Relaxed structures from a DFT study of these cases:
- (ethylcyclopentadienyl)(pyrrolyl)ruthenium adsorbed on a full inhibitor layer of (dimethylamino)trimethylsilane (bound by SiMe3(NMe2) + H* → SiC3H9* + C2H7N; 0.7 per nm²) on methylated amorphous SiO2 (a model of SiOCH), with 2.8 Si-CH3 and 1.4 OH per nm²
- the reaction O-H* + Ru(EtCp)(NC4H4) → O-Ru(EtCp)* + pyrrole (Ru(EtCp)(NC4H4) = (ethylcyclopentadienyl)(pyrrolyl)ruthenium) at a full inhibitor layer of (dimethylamino)trimethylsilane (bound by SiMe3(NMe2) + H* → SiC3H9* + C2H7N; 0.7 per nm²) on methylated amorphous SiO2 (a model of SiOCH), with 2.8 Si-CH3 and 1.4 OH per nm²
- the reaction O-[C3H9Si]* + Ru(EtCp)(NC4H4) → O-Ru(NC4H4)* + [C3H9Si]EtCp (Ru(EtCp)(NC4H4) = (ethylcyclopentadienyl)(pyrrolyl)ruthenium) at a full inhibitor layer of (dimethylamino)trimethylsilane (bound by SiMe3(NMe2) + H* → SiC3H9* + C2H7N; 0.7 per nm²) on methylated amorphous SiO2 (a model of SiOCH), with 2.8 Si-CH3 and 1.4 OH per nm²

They can include metastable forms and reference structures, such as a clean host or a free molecule. Learned potentials proposed many of the starting structures, and made any amorphous part.

A slab (C18H41NO56RuSi30), relaxed in r2SCAN+rVV10 with the first 34 atoms held:
147
Lattice="12.0481 0 0 -0.1842 12.0409 0 0 0 30" pbc="T T F"
H 6.495 8.504 6
H 1.397 2.37 6.221
H 5.891 4.253 6.189
H 11.44 11.547 6.235
O 0.269 11.591 6.618
O 0.771 2.226 6.933
O 8.161 3.645 7.092
H 10.633 4.226 7.212
Si 6.606 3.958 7.436
Si 6.571 8.685 7.449
Si 0.771 0.764 7.654
O 7.192 10.182 7.744
H 2.94 4.14 7.884
Si 9.444 3.98 8.027
O 5.941 2.668 8.148
O 7.549 7.546 8.092
O 5.076 8.57 8.086
O 2.237 0.405 8.21
O 6.488 5.182 8.481
O 9.145 0.083 8.704
O 11.695 0.874 8.784
O 9.067 5.368 8.81
O 3.884 10.753 8.875
O 9.703 2.679 8.951
Si 7.654 6.183 8.968
Si 7.948 10.878 9.001
Si 3.326 0.06 9.346
Si 10.2 1.178 9.301
Si 4.285 9.267 9.312
O 8.806 9.659 9.647
O 2.968 8.441 9.835
O 6.863 11.426 10.101
O 5.329 9.28 10.562
O 2.308 11.819 10.685
Si 3.02 4.304 9.332
O 3.025 5.898 9.473
O 4.475 1.163 9.662
Si 5.369 2.513 9.672
O 4.387 3.744 9.991
O 1.804 3.613 10.154
O 7.298 6.468 10.513
Si 2.845 7.026 10.585
O 6.536 2.623 10.818
O 10.327 1.085 10.902
Si 9.203 9.475 11.211
O 1.403 6.789 11.29
O 11.728 3.265 11.535
O 10.685 10.018 11.459
O 4.125 7.043 11.597
Si 1.299 3.328 11.668
O 9.012 7.963 11.723
Si 7.098 11.466 11.714
Si 10.474 2.332 11.922
O 9.048 3.156 11.863
Si 4.963 8.411 11.923
Si 7.59 2.408 12.036
Si 7.664 7.09 11.951
Si 2.003 0.307 12.127
O 7.946 0.843 12.06
O 8.178 10.347 12.096
O 1.97 1.941 12.21
O 0.31 11.849 12.311
O 6.403 7.968 12.522
O 1.676 4.582 12.654
O 5.87 11.276 12.748
Si 1.146 6.13 12.76
Si 11.453 10.6 12.754
O 3.979 9.266 12.876
O 7.974 5.948 13.026
O 0.326 9.366 13.23
O 2.735 11.639 13.259
O 10.769 1.814 13.409
O 11.683 6.138 13.356
O 7.106 2.742 13.551
H 9.257 3.894 13.742
O 1.917 7.181 13.744
O 10.415 11.217 13.857
Si 3.347 10.302 13.957
Si 1.133 8.494 14.343
Si 5.964 11.245 14.412
Si 10.364 0.677 14.483
O 9.196 4.29 14.621
Si 8.496 5.766 14.56
H 7.023 9.089 14.719
H 8.263 10.338 14.707
O 8.816 0.972 14.848
Si 7.428 1.839 14.91
Si 11.268 6.53 14.923
O 9.672 6.841 14.922
O 2.25 9.532 14.877
O 6.26 0.718 14.951
C 7.257 10.104 15.047
O 4.521 10.742 14.951
O -0.019 7.937 15.332
H 6.244 5.408 15.467
H 4.365 6.814 15.64
H 11.574 4.224 15.744
C 7.104 6.025 15.73
H 6.796 7.071 15.674
O 11.305 0.845 15.765
H 2.284 2.822 16.097
C 11.809 5.227 16.1
H 7.242 10.125 16.139
H 3.084 4.395 16.182
H 0.839 5.334 16.249
C 7.301 2.767 16.487
H 6.426 3.415 16.47
C 3.935 7.358 16.467
H 3.962 2.918 16.619
C 2.993 3.422 16.67
H 8.182 3.366 16.701
N 2.587 7.237 16.75
H 7.375 5.819 16.766
H 10.558 9.995 16.768
H 1.408 11.008 16.783
H 1.96 0.652 17.143
H 11.329 5.37 17.072
Si 11.571 0.237 17.282
H 7.158 2.036 17.287
C 4.558 8.302 17.331
H 5.592 8.605 17.319
H 9.263 11.012 17.413
C 1.141 11.85 17.426
C 10.323 10.764 17.51
C 2.344 8.101 17.803
C 2.523 3.592 18.111
H 1.5 3.977 18.12
H 5.431 4.256 18.092
H 1.342 8.225 18.187
C 3.531 8.783 18.19
H 11.654 2.493 18.278
H 10.028 1.817 18.39
C 11.091 1.579 18.481
Ru 3.743 6.606 18.483
H 10.47 10.325 18.5
H 1.394 11.573 18.453
H 2.484 2.612 18.605
C 4.781 4.725 18.813
C 3.372 4.509 18.934
H 3.626 9.527 18.965
H 11.283 1.29 19.517
C 5.184 5.672 19.804
C 2.913 5.323 20.022
H 6.188 6.036 19.964
H 1.892 5.382 20.368
C 4.026 6.039 20.557
H 4.001 6.735 21.381

A slab (C18H41NO56RuSi30), relaxed in r2SCAN+rVV10 with the first 34 atoms held:
147
Lattice="12.0481 0 0 -0.1842 12.0409 0 0 0 30" pbc="T T F"
H 6.495 8.504 6
H 1.397 2.37 6.221
H 5.891 4.253 6.189
H 11.44 11.547 6.235
O 0.269 11.591 6.618
O 0.771 2.226 6.933
O 8.161 3.645 7.092
H 10.633 4.226 7.212
Si 6.606 3.958 7.436
Si 6.571 8.685 7.449
Si 0.771 0.764 7.654
O 7.192 10.182 7.744
H 2.94 4.14 7.884
Si 9.444 3.98 8.027
O 5.941 2.668 8.148
O 7.549 7.546 8.092
O 5.076 8.57 8.086
O 2.237 0.405 8.21
O 6.488 5.182 8.481
O 9.145 0.083 8.704
O 11.695 0.874 8.784
O 9.067 5.368 8.81
O 3.884 10.753 8.875
O 9.703 2.679 8.951
Si 7.654 6.183 8.968
Si 7.948 10.878 9.001
Si 3.326 0.06 9.346
Si 10.2 1.178 9.301
Si 4.285 9.267 9.312
O 8.806 9.659 9.647
O 2.968 8.441 9.835
O 6.863 11.426 10.101
O 5.329 9.28 10.562
O 2.308 11.819 10.685
Si 3.016 4.298 9.331
O 3.013 5.893 9.465
O 4.473 1.163 9.663
Si 5.368 2.514 9.67
O 4.383 3.744 9.99
O 1.801 3.602 10.153
O 7.306 6.462 10.516
Si 2.848 7.022 10.578
O 6.539 2.627 10.808
O 10.328 1.089 10.904
Si 9.197 9.483 11.215
O 1.407 6.787 11.287
O 11.728 3.259 11.55
O 10.672 10.035 11.488
O 4.133 7.031 11.582
Si 1.299 3.316 11.668
O 9.02 7.968 11.717
Si 7.092 11.471 11.715
Si 10.469 2.329 11.937
O 9.044 3.155 11.878
Si 4.973 8.396 11.914
Si 7.58 2.412 12.037
Si 7.679 7.086 11.951
Si 1.998 0.297 12.127
O 7.942 0.848 12.054
O 8.166 10.347 12.099
O 1.97 1.93 12.213
O 0.308 11.84 12.333
O 6.41 7.958 12.514
O 1.688 4.572 12.649
O 5.86 11.287 12.744
Si 1.159 6.12 12.753
Si 11.427 10.614 12.792
O 3.987 9.248 12.868
O 8.011 5.961 13.033
O 0.279 9.366 13.286
O 2.727 11.614 13.254
O 10.766 1.815 13.427
O 11.703 6.128 13.363
O 7.064 2.753 13.535
H 9.215 3.904 13.748
O 1.936 7.173 13.734
Si 3.355 10.282 13.945
O 10.406 11.245 13.898
Si 1.138 8.478 14.337
Si 5.962 11.253 14.41
Si 10.317 0.704 14.52
O 9.168 4.29 14.633
Si 8.497 5.784 14.581
H 7.085 9.125 14.55
O 8.762 1.006 14.825
H 8.267 10.396 14.814
O 6.223 0.729 14.949
Si 7.374 1.872 14.912
Si 11.299 6.493 14.939
O 2.273 9.494 14.874
O 4.518 10.735 14.942
O 9.711 6.822 14.95
C 7.245 10.093 15.029
H 2.294 1.071 15.3
H 1.479 2.629 15.437
H 6.198 5.574 15.393
O 0.069 7.863 15.382
C 7.098 6.097 15.722
H 6.885 7.168 15.724
H 11.414 4.187 15.777
O 11.149 0.876 15.864
C 1.813 1.755 16.003
H 0.863 5.088 16.114
C 11.82 5.151 16.083
H 7.126 9.958 16.107
H 4.898 8.547 16.325
C 7.235 2.806 16.483
H 6.344 3.435 16.491
H 0.769 10.62 16.547
H 2.578 2.093 16.707
H 8.106 3.423 16.683
H 7.307 5.822 16.755
Si 0.388 0.952 16.895
H 11.476 5.367 17.097
H 4.13 0.289 17.304
H 7.125 2.078 17.289
H 6.565 11.77 17.326
C 4.644 8.419 17.365
C 0.615 11.257 17.42
H 2.449 8.852 17.481
C 3.366 8.568 17.972
H 11.853 10.823 18.011
H 1.533 11.215 18.012
H 11.633 2.982 18.069
H 8.723 11.042 18.073
C 4.707 0.023 18.177
C 5.915 11.755 18.185
N 5.601 8.041 18.29
C 11.895 1.963 18.36
H 8.056 9.481 18.573
H 11.02 1.513 18.835
Ru 4.795 10.009 18.826
C 8.545 10.389 18.931
H 0.64 2.024 19.11
H 9.519 10.119 19.343
C 3.554 8.272 19.351
C 4.937 7.959 19.499
C 6.307 11.419 19.522
C 4.038 11.916 19.514
H 3.207 0.034 19.845
C 7.687 11.077 19.988
H 2.804 8.274 20.127
C 5.139 11.527 20.34
H 8.181 11.999 20.319
H 5.459 7.655 20.393
H 7.606 10.441 20.874
H 5.098 11.333 21.401

A slab (C18H41NO56RuSi30), relaxed in r2SCAN+rVV10 with the first 34 atoms held:
147
Lattice="12.0481 0 0 -0.1842 12.0409 0 0 0 30" pbc="T T F"
H 6.495 8.504 6
H 1.397 2.37 6.221
H 5.891 4.253 6.189
H 11.44 11.547 6.235
O 0.269 11.591 6.618
O 0.771 2.226 6.933
O 8.161 3.645 7.092
H 10.633 4.226 7.212
Si 6.606 3.958 7.436
Si 6.571 8.685 7.449
Si 0.771 0.764 7.654
O 7.192 10.182 7.744
H 2.94 4.14 7.884
Si 9.444 3.98 8.027
O 5.941 2.668 8.148
O 7.549 7.546 8.092
O 5.076 8.57 8.086
O 2.237 0.405 8.21
O 6.488 5.182 8.481
O 9.145 0.083 8.704
O 11.695 0.874 8.784
O 9.067 5.368 8.81
O 3.884 10.753 8.875
O 9.703 2.679 8.951
Si 7.654 6.183 8.968
Si 7.948 10.878 9.001
Si 3.326 0.06 9.346
Si 10.2 1.178 9.301
Si 4.285 9.267 9.312
O 8.806 9.659 9.647
O 2.968 8.441 9.835
O 6.863 11.426 10.101
O 5.329 9.28 10.562
O 2.308 11.819 10.685
Si 3.018 4.301 9.332
O 3.028 5.895 9.475
O 4.477 1.162 9.663
Si 5.371 2.513 9.673
O 4.383 3.74 9.994
O 1.799 3.609 10.149
O 7.281 6.471 10.508
Si 2.846 7.026 10.584
O 6.535 2.631 10.823
O 10.327 1.08 10.902
Si 9.201 9.466 11.212
O 1.402 6.791 11.282
O 11.721 3.254 11.538
O 10.692 9.982 11.465
O 4.12 7.048 11.602
Si 1.29 3.323 11.663
O 8.998 7.954 11.723
Si 7.101 11.466 11.716
Si 10.475 2.316 11.934
O 9.053 3.15 11.882
Si 7.643 7.091 11.947
Si 4.955 8.418 11.925
O 7.956 0.844 12.037
Si 7.591 2.404 12.039
Si 1.995 0.304 12.124
O 8.182 10.347 12.098
O 1.964 1.938 12.211
O 0.302 11.839 12.288
O 6.393 7.979 12.523
O 1.66 4.58 12.646
Si 1.138 6.13 12.747
Si 11.478 10.57 12.746
O 5.879 11.298 12.762
O 3.977 9.279 12.877
O 7.923 5.939 13.02
O 0.384 9.358 13.21
O 11.667 6.153 13.32
O 2.715 11.639 13.269
O 10.786 1.784 13.416
O 7.113 2.715 13.559
H 9.222 3.923 13.714
O 1.92 7.158 13.745
H 3.84 3.179 13.883
O 10.454 11.174 13.867
Si 3.339 10.305 13.965
Si 1.153 8.476 14.351
Si 5.96 11.256 14.429
Si 10.374 0.634 14.478
Si 8.465 5.783 14.548
O 9.169 4.308 14.6
H 6.976 9.083 14.682
O 8.807 0.887 14.783
H 3.704 4.697 14.784
H 8.242 10.303 14.751
Si 7.461 1.81 14.911
C 3.9 3.626 14.875
Si 11.233 6.55 14.879
O 9.641 6.872 14.867
O 2.264 9.515 14.896
O 6.261 0.724 14.995
O 4.509 10.76 14.956
C 7.223 10.078 15.055
H 4.923 3.494 15.232
O -0.042 7.944 15.301
H 1.88 3.149 15.476
H 6.222 5.471 15.53
H 11.419 4.246 15.729
H 4.341 6.849 15.708
H 6.836 7.115 15.735
O 11.264 0.82 15.797
H 3.05 1.886 15.802
C 2.902 2.974 15.825
C 7.112 6.058 15.759
C 11.74 5.235 16.053
H 7.17 10.057 16.147
H 0.78 5.268 16.152
C 7.524 2.737 16.495
H 6.885 3.614 16.493
H 10.818 9.822 16.6
H 8.541 3.064 16.705
C 3.85 7.032 16.651
N 2.474 7.1 16.712
H 7.431 5.827 16.777
H 1.528 11.345 16.789
H 11.324 5.432 17.045
H 9.351 10.645 17.137
C 3.019 3.428 17.248
Si 11.482 0.126 17.291
H 7.191 2.066 17.29
C 10.419 10.526 17.335
H 1.772 0.879 17.597
H 5.223 3.43 17.625
C 1.073 11.958 17.571
H 0.892 3.676 17.883
C 4.434 7.291 17.923
C 4.225 3.572 18.003
Ru 3.181 5.482 18.024
C 2.165 7.396 18.025
C 1.937 3.695 18.15
H 5.485 7.316 18.16
H 1.137 7.54 18.323
H 10.52 10.068 18.323
H 9.65 1.37 18.394
C 10.729 1.283 18.544
H 11.158 2.285 18.467
H 1.258 11.459 18.526
C 3.345 7.527 18.81
C 3.892 3.927 19.346
C 2.468 3.995 19.438
H 10.897 0.928 19.564
H 3.4 7.768 19.86
H 4.591 4.101 20.149
H 1.898 4.242 20.321

A slab (C7H28O56Si30), relaxed in r2SCAN+rVV10 with the first 34 atoms held:
121
Lattice="12.0481 0 0 -0.1842 12.0409 0 0 0 27.5" pbc="T T F"
H 6.495 8.504 6
H 1.397 2.37 6.221
H 5.891 4.253 6.189
H 11.44 11.547 6.235
O 0.269 11.591 6.618
O 0.771 2.226 6.933
O 8.161 3.645 7.092
H 10.633 4.226 7.212
Si 6.606 3.958 7.436
Si 6.571 8.685 7.449
Si 0.771 0.764 7.654
O 7.192 10.182 7.743
H 2.94 4.14 7.884
Si 9.444 3.98 8.027
O 5.941 2.668 8.148
O 7.549 7.546 8.092
O 5.076 8.57 8.086
O 2.237 0.405 8.21
O 6.488 5.182 8.481
O 9.145 0.083 8.704
O 11.695 0.874 8.784
O 9.067 5.368 8.81
O 3.884 10.753 8.875
O 9.703 2.679 8.951
Si 7.654 6.183 8.968
Si 7.948 10.878 9
Si 3.326 0.06 9.347
Si 10.2 1.178 9.301
Si 4.285 9.267 9.312
O 8.806 9.659 9.647
O 2.968 8.441 9.835
O 6.863 11.426 10.101
O 5.329 9.28 10.562
O 2.308 11.819 10.685
Si 3.018 4.298 9.33
O 3.012 5.893 9.47
O 4.473 1.164 9.662
Si 5.367 2.514 9.67
O 4.386 3.746 9.99
O 1.805 3.598 10.15
O 7.305 6.461 10.517
Si 2.848 7.024 10.581
O 6.533 2.622 10.815
O 10.325 1.089 10.903
Si 9.202 9.48 11.212
O 1.406 6.794 11.291
O 11.725 3.268 11.532
O 10.681 10.025 11.475
O 4.132 7.034 11.585
Si 1.297 3.317 11.664
O 9.019 7.966 11.718
Si 7.094 11.466 11.715
Si 10.467 2.339 11.921
O 9.038 3.158 11.865
Si 4.967 8.402 11.918
Si 7.581 2.409 12.039
Si 7.674 7.091 11.951
Si 2.004 0.295 12.132
O 7.94 0.844 12.064
O 8.175 10.347 12.096
O 1.961 1.929 12.213
O 0.316 11.828 12.333
O 6.407 7.963 12.516
O 1.684 4.575 12.643
O 5.865 11.271 12.745
Si 1.156 6.121 12.754
Si 11.43 10.604 12.782
O 3.977 9.252 12.868
O 8.003 5.966 13.038
O 0.264 9.352 13.295
O 2.736 11.62 13.261
O 10.764 1.827 13.408
O 11.698 6.127 13.363
O 7.084 2.75 13.546
O 1.93 7.172 13.741
H 9.212 3.89 13.755
O 10.394 11.241 13.872
Si 3.354 10.284 13.956
Si 1.133 8.477 14.348
Si 5.967 11.241 14.411
Si 10.343 0.706 14.494
O 9.168 4.285 14.635
Si 8.502 5.779 14.579
H 7.089 9.112 14.63
H 8.278 10.399 14.767
O 6.245 0.717 14.943
O 8.796 1.01 14.852
Si 7.395 1.856 14.915
Si 11.302 6.48 14.942
O 2.263 9.5 14.878
O 9.712 6.814 14.961
C 7.267 10.107 15.038
O 4.529 10.718 14.95
H 6.23 5.478 15.437
O 0.064 7.852 15.391
H 11.459 4.155 15.73
C 7.101 6.064 15.732
H 6.821 7.119 15.702
O 11.278 0.885 15.776
H 0.87 5.088 16.122
C 11.827 5.123 16.069
H 7.193 10.05 16.127
C 7.251 2.769 16.5
H 6.347 3.378 16.532
H 8.113 3.397 16.706
H 7.357 5.818 16.763
H 10.452 10.076 16.83
H 1.344 11.052 16.768
H 11.454 5.299 17.08
H 1.92 0.68 17.18
Si 11.532 0.299 17.306
H 7.165 2.017 17.289
H 9.187 11.146 17.445
C 1.093 11.877 17.439
C 10.238 10.864 17.556
H 11.729 2.547 18.307
H 10.059 1.978 18.366
C 11.101 1.671 18.487
H 1.345 11.564 18.455
H 10.362 10.437 18.554
H 11.242 1.366 19.526

A slab (C18H41NO56RuSi30), relaxed in r2SCAN+rVV10 with the first 34 atoms held:
147
Lattice="12.0481 0 0 -0.1842 12.0409 0 0 0 30" pbc="T T F"
H 6.495 8.504 6
H 1.397 2.37 6.221
H 5.891 4.253 6.189
H 11.44 11.547 6.235
O 0.269 11.591 6.618
O 0.771 2.226 6.933
O 8.161 3.645 7.092
H 10.633 4.226 7.212
Si 6.606 3.958 7.436
Si 6.571 8.685 7.449
Si 0.771 0.764 7.654
O 7.192 10.182 7.744
H 2.94 4.14 7.884
Si 9.444 3.98 8.027
O 5.941 2.668 8.148
O 7.549 7.546 8.092
O 5.076 8.57 8.086
O 2.237 0.405 8.21
O 6.488 5.182 8.481
O 9.145 0.083 8.704
O 11.695 0.874 8.784
O 9.067 5.368 8.81
O 3.884 10.753 8.875
O 9.703 2.679 8.951
Si 7.654 6.183 8.968
Si 7.948 10.878 9.001
Si 3.326 0.06 9.346
Si 10.2 1.178 9.301
Si 4.285 9.267 9.312
O 8.806 9.659 9.647
O 2.968 8.441 9.835
O 6.863 11.426 10.101
O 5.329 9.28 10.562
O 2.308 11.819 10.685
Si 3.031 4.289 9.32
O 3.07 5.885 9.448
O 4.476 1.158 9.663
Si 5.368 2.509 9.663
O 4.385 3.734 9.998
O 1.81 3.568 10.11
O 7.313 6.373 10.547
Si 2.865 7.013 10.551
O 6.545 2.638 10.777
O 10.361 1.104 10.902
O 1.399 6.749 11.198
Si 9.178 9.461 11.208
O 11.755 3.286 11.54
O 10.662 9.976 11.51
Si 1.323 3.294 11.632
O 4.116 7.049 11.597
O 8.999 7.932 11.628
O 9.064 3.2 11.735
Si 7.103 11.497 11.73
Si 10.468 2.383 11.899
Si 4.985 8.399 11.921
O 7.96 0.883 12.013
Si 7.63 2.46 11.965
Si 7.694 7.03 11.976
Si 1.956 0.266 12.116
O 8.156 10.343 12.097
O 1.943 1.897 12.202
O 0.273 11.79 12.309
O 6.416 7.932 12.501
O 1.796 4.55 12.575
Si 1.196 6.072 12.657
Si 11.392 10.583 12.811
O 5.918 11.348 12.839
O 4.05 9.273 12.917
O 8.09 6.053 13.191
O 2.647 11.559 13.25
O 11.745 5.982 13.262
O 10.718 1.868 13.403
O 0.187 9.339 13.41
O 7.14 2.846 13.46
O 1.924 7.166 13.627
H 10.035 8.322 13.934
O 10.367 11.261 13.879
H 8.421 8.999 14.038
Si 3.308 10.266 13.968
H 4 2.787 14.232
H 5.024 5.06 14.176
Si 1.093 8.378 14.352
Si 10.274 0.726 14.454
C 9.122 8.335 14.528
Si 5.862 11.44 14.504
H 4.624 7.697 14.648
O 8.702 0.957 14.739
Si 8.543 6.585 14.713
Si 7.414 1.972 14.828
Si 11.516 6.071 14.904
O 2.247 9.408 14.876
O 6.143 0.958 14.954
H 2.404 2.896 14.971
O 4.402 10.883 14.965
C 3.432 2.574 15.139
C 4.565 5.488 15.057
O 9.951 5.83 15.166
H 3.439 1.493 15.281
C 4.377 6.887 15.313
O 0.074 7.578 15.349
H 8.072 10.604 15.299
H 0.073 3.779 15.505
H 9.377 8.765 15.498
H 6.799 9.371 15.454
C 7.023 10.438 15.51
H 1.481 4.857 15.625
O 11.138 0.939 15.787
C 0.409 4.775 15.807
O 7.475 6.304 15.825
H 8.649 3.525 16.213
C 4.101 4.762 16.196
C 7.653 3.074 16.267
H 6.947 3.905 16.296
C 4.052 3.272 16.35
H 5.054 2.871 16.508
H 6.823 10.765 16.537
C 3.759 7.024 16.609
H 1.589 11.626 16.562
H 11.044 9.963 16.672
Ru 5.68 6.201 16.763
H 0.249 4.877 16.883
C 3.6 5.713 17.144
H 3.461 7.956 17.069
H 1.79 1.243 17.166
H 7.581 2.51 17.2
C 1.366 0.25 17.328
Si 11.559 0.312 17.254
H 3.486 3.038 17.257
H 9.557 10.668 17.32
C 10.645 10.644 17.429
H 8.735 7.726 17.648
H 3.176 5.456 18.104
H 6.435 8.687 18.152
N 8.073 7.308 18.284
C 6.722 7.654 18.267
H 1.531 11.931 18.299
H 11.265 2.473 18.405
H 10.873 10.221 18.411
H 9.784 1.517 18.485
C 10.874 1.463 18.549
H 9.133 5.494 18.576
C 8.192 6.012 18.67
C 6.005 6.599 18.881
C 6.961 5.537 19.065
H 5.063 6.692 19.4
H 6.765 4.565 19.486
H 11.136 1.141 19.559

A slab (C14H36O56RuSi30), relaxed in r2SCAN+rVV10 with the first 34 atoms held:
137
Lattice="12.0481 0 0 -0.1842 12.0409 0 0 0 30" pbc="T T F"
H 6.495 8.504 6
H 1.397 2.37 6.221
H 5.891 4.253 6.189
H 11.44 11.547 6.235
O 0.269 11.591 6.618
O 0.771 2.226 6.933
O 8.161 3.645 7.092
H 10.633 4.226 7.212
Si 6.606 3.958 7.436
Si 6.571 8.685 7.449
Si 0.771 0.764 7.654
O 7.192 10.182 7.744
H 2.94 4.14 7.884
Si 9.444 3.98 8.027
O 5.941 2.668 8.148
O 7.549 7.546 8.092
O 5.076 8.57 8.086
O 2.237 0.405 8.21
O 6.488 5.182 8.481
O 9.145 0.083 8.704
O 11.695 0.874 8.784
O 9.067 5.368 8.81
O 3.884 10.753 8.875
O 9.703 2.679 8.951
Si 7.654 6.183 8.968
Si 7.948 10.878 9.001
Si 3.326 0.06 9.346
Si 10.2 1.178 9.301
Si 4.285 9.267 9.312
O 8.806 9.659 9.647
O 2.968 8.441 9.835
O 6.863 11.426 10.101
O 5.329 9.28 10.562
O 2.308 11.819 10.685
Si 3.031 4.281 9.318
O 3.074 5.878 9.434
O 4.476 1.158 9.663
Si 5.368 2.51 9.662
O 4.387 3.735 10.003
O 1.816 3.541 10.099
O 7.321 6.387 10.54
Si 2.865 7.008 10.534
O 6.544 2.645 10.775
O 10.346 1.093 10.904
O 1.389 6.742 11.153
Si 9.174 9.478 11.216
O 11.763 3.256 11.531
O 10.648 10.012 11.532
Si 1.33 3.277 11.624
O 4.119 7.037 11.577
O 9.066 3.199 11.713
O 9.01 7.951 11.653
Si 7.087 11.502 11.729
Si 10.464 2.376 11.898
Si 4.993 8.384 11.919
O 7.929 0.892 12.043
Si 7.631 2.476 11.962
Si 7.712 7.03 11.97
Si 1.957 0.254 12.123
O 8.139 10.349 12.103
O 1.963 1.89 12.215
O 0.266 11.806 12.34
O 1.79 4.554 12.54
O 6.422 7.907 12.5
Si 1.175 6.071 12.613
Si 11.36 10.616 12.846
O 5.88 11.342 12.809
O 4.066 9.234 12.937
H 4.653 4.951 13.067
O 8.132 6.01 13.135
O 11.729 5.965 13.214
O 2.644 11.52 13.24
O 10.689 1.887 13.413
O 7.154 2.91 13.453
O 0.127 9.367 13.472
O 1.89 7.181 13.572
O 10.317 11.305 13.895
Si 3.305 10.229 13.972
C 4.385 4.946 14.114
H 9.951 8.337 14.149
H 8.281 8.865 14.159
Si 1.064 8.368 14.345
Si 10.22 0.769 14.479
H 4.091 2.764 14.533
Si 5.826 11.46 14.471
Si 8.552 6.444 14.693
H 4.447 7.129 14.675
C 8.998 8.235 14.671
O 8.651 1.045 14.77
Si 7.332 2.015 14.816
O 6.063 0.999 14.866
C 4.085 3.781 14.895
Si 11.537 6.014 14.866
O 2.248 9.362 14.866
C 4.302 6.1 14.965
O 4.39 10.876 14.962
O 9.979 5.736 15.127
H 8.069 10.639 15.201
O 0.069 7.524 15.328
H 0.101 3.72 15.432
H 1.523 4.776 15.498
H 6.773 9.465 15.505
C 7.03 10.524 15.482
Ru 5.799 4.835 15.635
C 0.458 4.712 15.722
O 7.442 5.947 15.702
H 9.139 8.613 15.685
O 11.062 0.975 15.825
C 3.841 4.188 16.239
H 2.756 1.596 16.306
H 8.266 3.758 16.35
C 3.99 5.622 16.285
C 7.469 3.013 16.366
H 6.902 10.912 16.497
H -0.019 10.213 16.613
H 1.293 11.395 16.669
H 4.452 1.497 16.761
H 6.511 3.445 16.779
H 0.333 4.813 16.803
C 3.471 1.834 17.098
H 7.703 2.288 17.154
H 3.881 6.23 17.172
C 0.391 11.054 17.18
Si 11.351 0.358 17.333
C 3.464 3.326 17.403
H 9.245 10.835 17.434
H 2.462 3.629 17.73
H 0.762 2.256 17.908
H 8.968 0.384 18.049
H 3.194 1.256 17.981
C 9.589 11.687 18.025
H 4.127 3.547 18.246
H 0.689 10.669 18.158
C 11.941 1.784 18.369
H 11.161 2.544 18.462
H 9.744 11.335 19.048
H 0.175 1.464 19.374
